Relaxed structures: Fm-3m NaH(100) on R3c LiNbO3(11-20)

7 cells of NaH(100) on 2 of LiNbO3(11-20), with [013] along [2-201]; the film is strained by +4.5% and −1.5% in the plane and −0.3% along its normal. The learned potential PET-MAD placed the film on the substrate, for up to three pairs of terminations. DFT then relaxed up to 6 Å on each side of the interface, with the rest of the substrate held and the rest of the film rigid, and the same atoms of each slab alone.

The interface (56 H, 32 Li, 56 Na, 32 Nb and 96 O atoms), relaxed in r2SCAN+rVV10:
272
Lattice="0.6924 7.4553 0 -10.9407 0 0 0 0 51.84" pbc="T T F"
O -6.196 6.531 6.58
O -0.726 6.531 6.58
O -8.473 2.186 6.706
O -3.003 2.186 6.706
O -10.359 4.113 6.812
O -4.889 4.113 6.812
Li -8.11 0.301 7.322
Li -2.639 0.301 7.322
Li -7.414 3.794 7.347
Li -1.944 3.794 7.347
Nb -10.286 5.929 7.493
Nb -4.816 5.929 7.493
Nb -10.018 2.321 7.62
Nb -4.548 2.321 7.62
O -10.21 0.363 7.651
O -4.74 0.363 7.651
O -8.235 5.439 8.342
O -2.765 5.439 8.342
O -6.423 2.683 8.553
O -0.952 2.683 8.553
O -9.235 2.798 9.245
O -3.764 2.798 9.245
O -5.487 5.618 9.19
O -0.017 5.618 9.19
O -7.661 0.341 9.376
O -2.19 0.341 9.376
Nb -7.44 5.818 9.979
Nb -1.97 5.818 9.979
Nb -7.544 2.082 10.059
Nb -2.074 2.082 10.059
Li -5.211 3.826 10.139
Li 0.259 3.826 10.139
Li -4.908 7.361 10.213
Li 0.563 7.361 10.213
O -7.237 4.102 10.72
O -1.767 4.102 10.72
O -5.798 1.732 10.989
O -0.328 1.732 10.989
O -8.825 6.504 11.029
O -3.355 6.504 11.029
O -6.039 6.462 11.637
O -0.569 6.462 11.637
O -8.508 1.812 11.713
O -3.038 1.812 11.713
O -9.959 4.075 11.967
O -4.489 4.075 11.967
Li -8.202 0.002 12.63
Li -2.732 0.002 12.63
Nb -10.393 2.104 12.63
Nb -4.922 2.104 12.63
Li -7.856 3.73 12.63
Li -2.385 3.73 12.63
Nb -10.046 5.832 12.63
Nb -4.576 5.832 12.63
O -10.306 0.347 13.294
O -4.835 0.347 13.294
O -8.149 5.518 13.533
O -2.679 5.518 13.533
O -6.381 2.759 13.62
O -0.91 2.759 13.62
O -9.116 2.759 14.197
O -3.646 2.759 14.197
O -5.414 5.518 14.284
O 0.056 5.518 14.284
O -7.571 0.347 14.523
O -2.1 0.347 14.523
Li -10.937 0.002 15.187
Li -5.467 0.002 15.187
Nb -7.657 2.104 15.187
Nb -2.187 2.104 15.187
Li -10.591 3.73 15.187
Li -5.12 3.73 15.187
Nb -7.311 5.832 15.187
Nb -1.841 5.832 15.187
O -7.224 4.075 15.85
O -1.754 4.075 15.85
O -5.761 1.791 16.089
O -0.29 1.791 16.089
O -8.77 6.486 16.177
O -3.299 6.486 16.177
O -8.496 1.791 16.84
O -3.025 1.791 16.84
O -6.035 6.486 16.753
O -0.564 6.486 16.753
O -9.959 4.075 17.079
O -4.489 4.075 17.079
Li -8.202 0.002 17.743
Li -2.732 0.002 17.743
Nb -10.393 2.104 17.743
Nb -4.922 2.104 17.743
Li -7.856 3.73 17.743
Li -2.385 3.73 17.743
Nb -10.046 5.832 17.743
Nb -4.576 5.832 17.743
O -10.306 0.347 18.406
O -4.835 0.347 18.406
O -8.149 5.518 18.645
O -2.679 5.518 18.645
O -6.381 2.759 18.733
O -0.91 2.759 18.733
O -9.116 2.759 19.309
O -3.646 2.759 19.309
O -5.414 5.518 19.396
O 0.056 5.518 19.396
O -7.571 0.347 19.635
O -2.1 0.347 19.635
Li -10.937 0.002 20.299
Li -5.467 0.002 20.299
Nb -7.657 2.104 20.299
Nb -2.187 2.104 20.299
Li -10.591 3.73 20.299
Li -5.12 3.73 20.299
Nb -7.311 5.832 20.299
Nb -1.841 5.832 20.299
O -7.224 4.075 20.963
O -1.754 4.075 20.963
O -5.772 1.819 21.207
O -0.32 1.781 21.247
O -8.778 6.466 21.284
O -3.315 6.481 21.284
O -6.041 6.475 21.865
O -0.614 6.493 21.861
O -3.011 1.742 21.963
O -8.535 1.825 21.971
O -10.033 4.052 22.232
O -4.494 4.096 22.169
Li -7.94 3.733 22.702
Li -7.576 7.429 22.704
Nb -4.771 2.091 22.842
Nb -10.393 2.08 22.906
Li -2.374 3.818 22.913
Nb -10.15 5.82 22.909
Nb -4.568 5.83 22.866
Li -2.066 7.354 22.92
O -10.364 0.31 23.514
O -4.875 0.357 23.514
O -6.428 2.783 23.723
O -8.249 5.383 23.659
O -2.734 5.561 23.753
O -0.968 2.783 23.864
O -3.762 2.768 24.407
O -7.636 0.254 24.497
O -9.258 2.63 24.618
O 0.002 5.533 24.553
O -5.388 5.584 24.596
O -2.348 0.337 24.839
Nb -7.463 2.009 25.097
Nb -7.364 5.737 25.226
Li 0.243 3.732 25.335
Li -5.183 3.762 25.273
Li -5.264 0.08 25.43
Nb -2.042 2.078 25.44
Nb -2.049 5.864 25.56
Li -10.169 7.317 25.769
O -7.165 4.016 25.961
O -1.825 4.094 26.125
O -6.311 1.517 26.45
O -0.589 1.66 26.449
O -8.48 6.534 26.39
O -3.436 6.387 26.597
H -0.78 6.433 26.837
H -3.233 2.012 26.929
Na -3.326 4.154 28.098
Na -6.977 3.142 28.204
Na -5.156 7.33 28.218
Na -1.82 0.971 28.456
Na -10.004 1.862 28.467
H -5.571 5.018 28.467
Na -0.093 5.042 28.547
H -9.064 4.015 28.636
Na -8.205 6.278 28.631
H -7.866 0.904 28.766
H -1.37 3.221 28.887
H -10.268 7.227 28.907
H -4.677 7.301 30.765
H -2.363 0.868 30.889
Na -5.73 5.117 30.868
Na -7.746 0.909 30.972
H -6.665 2.985 30.972
Na -1.272 3.043 31.031
Na -8.971 4.026 30.991
H -3.541 4.106 31.002
H -7.957 6.155 31.018
H -10.003 1.955 31.073
Na -4.495 1.984 31.087
H -0.348 5.193 31.067
Na -2.531 6.184 31.113
Na -10.233 7.263 31.075
H -7.719 0.879 33.392
Na -2.248 0.879 33.392
Na -9.964 1.944 33.392
H -4.494 1.944 33.392
Na -6.739 3.009 33.392
H -1.269 3.009 33.392
H -8.985 4.074 33.392
Na -3.514 4.074 33.392
H -5.76 5.139 33.392
Na -0.29 5.139 33.392
Na -8.005 6.204 33.392
H -2.535 6.204 33.392
H -10.251 7.269 33.392
Na -4.781 7.269 33.392
Na -7.719 0.879 35.765
H -2.248 0.879 35.765
H -9.964 1.944 35.765
Na -4.494 1.944 35.765
H -6.739 3.009 35.765
Na -1.269 3.009 35.765
Na -8.985 4.074 35.765
H -3.514 4.074 35.765
Na -5.76 5.139 35.765
H -0.29 5.139 35.765
H -8.005 6.204 35.765
Na -2.535 6.204 35.765
Na -10.251 7.269 35.765
H -4.781 7.269 35.765
H -7.719 0.879 38.138
Na -2.248 0.879 38.138
Na -9.964 1.944 38.138
H -4.494 1.944 38.138
Na -6.739 3.009 38.138
H -1.269 3.009 38.138
H -8.985 4.074 38.138
Na -3.514 4.074 38.138
H -5.76 5.139 38.138
Na -0.29 5.139 38.138
Na -8.005 6.204 38.138
H -2.535 6.204 38.138
H -10.251 7.269 38.138
Na -4.781 7.269 38.138
Na -7.719 0.879 40.511
H -2.248 0.879 40.511
H -9.964 1.944 40.511
Na -4.494 1.944 40.511
H -6.739 3.009 40.511
Na -1.269 3.009 40.511
Na -8.985 4.074 40.511
H -3.514 4.074 40.511
Na -5.76 5.139 40.511
H -0.29 5.139 40.511
H -8.005 6.204 40.511
Na -2.535 6.204 40.511
Na -10.251 7.269 40.511
H -4.781 7.269 40.511
H -7.719 0.888 42.871
Na -2.238 0.886 42.876
Na -9.954 1.951 42.876
H -4.494 1.954 42.871
Na -6.729 3.016 42.876
H -1.269 3.019 42.871
H -8.985 4.084 42.871
Na -3.504 4.081 42.876
H -5.76 5.149 42.871
Na -0.28 5.146 42.876
Na -7.995 6.211 42.876
H -2.535 6.214 42.871
H -10.251 7.279 42.871
Na -4.771 7.276 42.876
Na -7.717 0.881 45.235
Na -4.492 1.946 45.235
Na -1.268 3.011 45.235
Na -8.983 4.076 45.235
Na -5.759 5.141 45.235
Na -2.534 6.207 45.235
Na -10.25 7.272 45.235
H -2.253 0.884 45.256
H -9.969 1.949 45.256
H -6.744 3.014 45.256
H -3.519 4.079 45.256
H -0.294 5.144 45.256
H -8.01 6.209 45.256
H -4.786 7.274 45.256

The strained slab of Fm-3m NaH(100) alone (56 H and 56 Na atoms), relaxed in r2SCAN+rVV10:
112
Lattice="0.6924 7.4553 0 -10.9407 0 0 0 0 30.24" pbc="T T F"
H -7.715 0.86 6.823
Na -2.236 0.858 6.84
Na -9.949 1.922 6.84
H -4.491 1.929 6.825
Na -6.726 2.988 6.838
H -1.263 2.991 6.823
H -8.979 4.053 6.828
Na -3.506 4.054 6.842
H -5.758 5.121 6.826
Na -0.276 5.117 6.839
Na -7.992 6.182 6.835
H -2.534 6.189 6.824
H -10.246 7.248 6.823
Na -4.769 7.247 6.837
Na -7.703 0.852 9.199
H -2.244 0.859 9.204
H -9.959 1.921 9.201
Na -4.48 1.919 9.2
H -6.734 2.986 9.206
Na -1.252 2.979 9.203
Na -8.976 4.048 9.2
H -3.511 4.052 9.204
Na -5.752 5.112 9.202
H -0.287 5.115 9.203
H -8.004 6.182 9.203
Na -2.528 6.18 9.2
Na -10.237 7.24 9.201
H -4.778 7.247 9.197
H -7.711 0.853 11.553
Na -2.241 0.853 11.553
Na -9.957 1.918 11.553
H -4.487 1.918 11.553
Na -6.732 2.983 11.553
H -1.262 2.983 11.553
H -8.977 4.048 11.553
Na -3.507 4.048 11.553
H -5.753 5.113 11.553
Na -0.282 5.113 11.553
Na -7.998 6.178 11.553
H -2.528 6.178 11.553
H -10.244 7.244 11.553
Na -4.773 7.244 11.553
Na -7.711 0.853 13.927
H -2.241 0.853 13.927
H -9.957 1.918 13.927
Na -4.487 1.918 13.927
H -6.732 2.983 13.927
Na -1.262 2.983 13.927
Na -8.977 4.048 13.927
H -3.507 4.048 13.927
Na -5.753 5.113 13.927
H -0.282 5.113 13.927
H -7.998 6.178 13.927
Na -2.528 6.178 13.927
Na -10.244 7.244 13.927
H -4.773 7.244 13.927
H -7.711 0.853 16.3
Na -2.241 0.853 16.3
Na -9.957 1.918 16.3
H -4.487 1.918 16.3
Na -6.732 2.983 16.3
H -1.262 2.983 16.3
H -8.977 4.048 16.3
Na -3.507 4.048 16.3
H -5.753 5.113 16.3
Na -0.282 5.113 16.3
Na -7.998 6.178 16.3
H -2.528 6.178 16.3
H -10.244 7.244 16.3
Na -4.773 7.244 16.3
Na -7.711 0.853 18.673
H -2.241 0.853 18.673
H -9.957 1.918 18.673
Na -4.487 1.918 18.673
H -6.732 2.983 18.673
Na -1.262 2.983 18.673
Na -8.977 4.048 18.673
H -3.507 4.048 18.673
Na -5.753 5.113 18.673
H -0.282 5.113 18.673
H -7.998 6.178 18.673
Na -2.528 6.178 18.673
Na -10.244 7.244 18.673
H -4.773 7.244 18.673
H -7.711 0.863 21.033
Na -2.231 0.86 21.038
Na -9.947 1.925 21.038
H -4.487 1.928 21.033
Na -6.722 2.99 21.038
H -1.262 2.993 21.033
H -8.978 4.058 21.033
Na -3.497 4.055 21.038
H -5.753 5.123 21.033
Na -0.272 5.12 21.038
Na -7.988 6.185 21.038
H -2.528 6.188 21.033
H -10.244 7.253 21.033
Na -4.763 7.25 21.038
Na -7.71 0.855 23.397
H -2.246 0.858 23.417
H -9.962 1.923 23.417
Na -4.485 1.921 23.397
H -6.737 2.988 23.417
Na -1.26 2.986 23.397
Na -8.976 4.051 23.397
H -3.512 4.053 23.417
Na -5.751 5.116 23.397
H -0.287 5.118 23.417
H -8.003 6.183 23.417
Na -2.527 6.181 23.397
Na -10.242 7.246 23.397
H -4.778 7.248 23.417
